Relaxed surfaces of YNi7O12 (Im-3)

Miller indices refer to the conventional cell with roughly a = 7.2 Å. A slab's termination, or an adsorbate's site, needn't be the most stable one. Unless it was free, the lattice is the bulk crystal's, which may come from another functional.

A (110) slab with S added as an adsorbate (28 Ni, 48 O, 1 S and 4 Y atoms, net moment 23.2 μB), relaxed in r2SCAN with the first 42 atoms held:
81
Lattice="6.1904 0 0 -2.0635 11.6728 0 0 0 25.4089" pbc="T T F"
O 5.282 3.348 6.07
O 0.248 2.858 6.205
O 4.571 0.604 7.119
O 0.471 6.441 7.11
O 4.177 9.956 7.097
O 2.196 4.152 7.186
O 2.244 1.58 7.295
O 4.312 7.426 7.288
Ni 1.07 2.926 7.946
Ni 2.006 5.82 7.95
Ni 4.046 11.616 7.914
Ni 3.104 0.054 7.996
Y 4.007 2.823 8.048
Ni -1.007 5.894 7.981
Ni 3.153 8.758 7.972
Y -0.135 8.664 8.075
O 1.918 10.117 8.535
O -0.128 4.292 8.579
O 1.942 7.521 8.716
O -0.552 11.031 8.739
O -0.089 1.632 8.75
O 3.594 5.324 8.813
O 2.089 3.036 9.547
O 3.583 0.986 9.592
O -0.534 6.851 9.577
O 4.196 8.883 9.579
O 4.677 3.307 10.396
O 0.55 9.144 10.396
Ni 2.063 1.459 10.484
Ni 5.159 1.459 10.484
Ni 0 4.377 10.484
Ni 3.095 4.377 10.484
Ni 1.032 7.295 10.484
Ni 4.127 7.295 10.484
Ni -1.032 10.214 10.484
Ni 2.063 10.214 10.484
O 1.513 5.447 10.572
O 3.576 11.283 10.572
O 0.55 1.918 11.454
O 4.055 5.716 11.454
O 2.614 7.754 11.454
O -0.072 11.552 11.454
O 2.61 3.472 12.13
O 4.196 1.279 12.155
O -1.449 9.384 12.178
O 0.093 4.418 12.331
O 0.151 7.117 12.259
O 2.141 10.293 12.348
Y 6.167 0.052 12.912
Ni 3.053 0.072 13.044
Ni 1.044 2.899 13.016
Ni 4.155 2.918 12.981
Ni -1.007 5.826 13.039
Y 2.108 5.77 13.046
Ni 3.138 8.74 13.014
Ni 0.019 8.745 13.104
O 1.831 1.35 13.701
O 5.64 2.233 13.836
O 4.067 4.56 13.836
O 3.998 7.195 13.762
O 0.017 10.335 14.083
O 1.496 8.314 14.194
O 1.696 3.923 14.502
O 0.17 5.794 14.518
O 3.501 9.889 14.536
Ni 1.734 10.098 14.774
O 3.873 0.222 14.948
Ni 0.261 4.217 15.488
Ni 1.998 1.48 15.61
Ni 5.22 1.507 15.613
Ni 3.246 4.316 15.58
Ni 4.019 7.248 15.641
Ni -1.175 10.178 15.562
O 2.561 6.155 15.686
Ni 0.747 7.193 15.654
O 0.532 0.296 15.755
O 3.55 2.509 15.86
O -0.754 8.401 15.883
O 0.459 2.637 16.279
O 4.957 4.704 16.61
S -0.995 6.223 17.085

A (110) slab with S added as an adsorbate (28 Ni, 48 O, 1 S and 4 Y atoms, net moment 25.3 μB), relaxed in r2SCAN with the first 42 atoms held:
81
Lattice="6.1904 0 0 -2.0635 11.6728 0 0 0 25.4089" pbc="T T F"
O 5.282 3.348 6.07
O 0.248 2.858 6.205
O 4.571 0.604 7.119
O 0.471 6.441 7.11
O 4.177 9.956 7.097
O 2.196 4.152 7.186
O 2.244 1.58 7.295
O 4.312 7.426 7.288
Ni 1.07 2.926 7.946
Ni 2.006 5.82 7.95
Ni 4.046 11.616 7.914
Ni 3.104 0.054 7.996
Y 4.007 2.823 8.048
Ni -1.007 5.894 7.981
Ni 3.153 8.758 7.972
Y -0.135 8.664 8.075
O 1.918 10.117 8.535
O -0.128 4.292 8.579
O 1.942 7.521 8.716
O -0.552 11.031 8.739
O -0.089 1.632 8.75
O 3.594 5.324 8.813
O 2.089 3.036 9.547
O 3.583 0.986 9.592
O -0.534 6.851 9.577
O 4.196 8.883 9.579
O 4.677 3.307 10.396
O 0.55 9.144 10.396
Ni 2.063 1.459 10.484
Ni 5.159 1.459 10.484
Ni 0 4.377 10.484
Ni 3.095 4.377 10.484
Ni 1.032 7.295 10.484
Ni 4.127 7.295 10.484
Ni -1.032 10.214 10.484
Ni 2.063 10.214 10.484
O 1.513 5.447 10.572
O 3.576 11.283 10.572
O 0.55 1.918 11.454
O 4.055 5.716 11.454
O 2.614 7.754 11.454
O -0.072 11.552 11.454
O 4.185 1.295 12.146
O 2.596 3.49 12.136
O 0.223 7.112 12.238
O -1.467 9.416 12.192
O 0.144 4.449 12.342
O 2.087 10.283 12.365
Y 6.138 0.049 12.95
Y 2.126 5.711 12.876
Ni 1.026 2.911 13.043
Ni 4.142 2.934 12.966
Ni -0.938 5.855 12.985
Ni 3.022 0.065 13.054
Ni 3.142 8.74 13.077
Ni -0.064 8.692 13.197
O 1.812 1.352 13.693
O 5.601 2.264 13.836
O 4.051 4.619 13.804
O 4.409 7.388 13.861
O 1.478 8.306 14.25
O -0.092 10.242 14.261
O 1.665 4.01 14.579
O 3.449 9.945 14.559
O 0.133 5.906 14.776
Ni 1.676 10.095 14.808
O 3.792 0.233 14.934
Ni 4.63 6.324 15.405
O 0.401 0.411 15.613
Ni 1.908 1.514 15.592
Ni 5.106 1.551 15.597
Ni 0.199 4.249 15.584
Ni 3.251 4.267 15.589
O 2.859 6.152 15.743
Ni -1.343 10.3 15.73
Ni 1.294 7.135 15.755
O 3.467 2.501 15.912
O 0.337 2.654 16.315
O 4.833 4.793 16.442
S -0.55 7.499 16.961
O -1.093 8.946 16.976

A (110) slab (28 Ni, 48 O and 4 Y atoms, net moment 25.2 μB), relaxed in r2SCAN with the first 42 atoms held:
80
Lattice="6.1904 0 0 -2.0635 11.6728 0 0 0 25.4089" pbc="T T F"
O 5.282 3.348 6.07
O 0.248 2.858 6.205
O 4.571 0.604 7.119
O 0.471 6.441 7.11
O 4.177 9.956 7.097
O 2.196 4.152 7.186
O 2.244 1.58 7.295
O 4.312 7.426 7.288
Ni 1.07 2.926 7.946
Ni 2.006 5.82 7.95
Ni 4.046 11.616 7.914
Ni 3.104 0.054 7.996
Y 4.007 2.823 8.048
Ni -1.007 5.894 7.981
Ni 3.153 8.758 7.972
Y -0.135 8.664 8.075
O 1.918 10.117 8.535
O -0.128 4.292 8.579
O 1.942 7.521 8.716
O -0.552 11.031 8.739
O -0.089 1.632 8.75
O 3.594 5.324 8.813
O 2.089 3.036 9.547
O 3.583 0.986 9.592
O -0.534 6.851 9.577
O 4.196 8.883 9.579
O 4.677 3.307 10.396
O 0.55 9.144 10.396
Ni 2.063 1.459 10.484
Ni 5.159 1.459 10.484
Ni 0 4.377 10.484
Ni 3.095 4.377 10.484
Ni 1.032 7.295 10.484
Ni 4.127 7.295 10.484
Ni -1.032 10.214 10.484
Ni 2.063 10.214 10.484
O 1.513 5.447 10.572
O 3.576 11.283 10.572
O 0.55 1.918 11.454
O 4.055 5.716 11.454
O 2.614 7.754 11.454
O -0.072 11.552 11.454
O 2.586 3.459 12.132
O 4.199 1.268 12.151
O 0.134 7.138 12.235
O -1.458 9.382 12.192
O 0.098 4.434 12.334
O 2.158 10.289 12.35
Y -0.001 0.046 12.948
Ni 3.059 0.068 13.042
Ni 1.023 2.909 13.046
Ni 4.137 2.904 12.971
Y 2.091 5.734 12.998
Ni -1.021 5.841 13.014
Ni 3.153 8.734 13.028
Ni 0.023 8.769 13.083
O 1.84 1.369 13.685
O 5.627 2.22 13.829
O 4.028 4.558 13.782
O 4.004 7.156 13.77
O 1.525 8.359 14.117
O 0.016 10.336 14.104
O 0.184 5.885 14.477
O 3.514 9.87 14.546
O 1.616 3.946 14.608
Ni 1.749 10.112 14.773
O 3.878 0.242 14.997
Ni 0.071 4.398 15.525
Ni 3.223 4.371 15.547
Ni 2.055 1.461 15.573
Ni 5.185 1.544 15.626
Ni 4.179 6.975 15.649
Ni 0.928 7.246 15.562
Ni -1.162 10.084 15.617
O 0.523 0.303 15.742
O 2.528 6.163 15.688
O 3.586 2.567 15.826
O -0.66 8.216 15.973
O 0.175 2.799 16.269
O 4.742 5.138 16.294
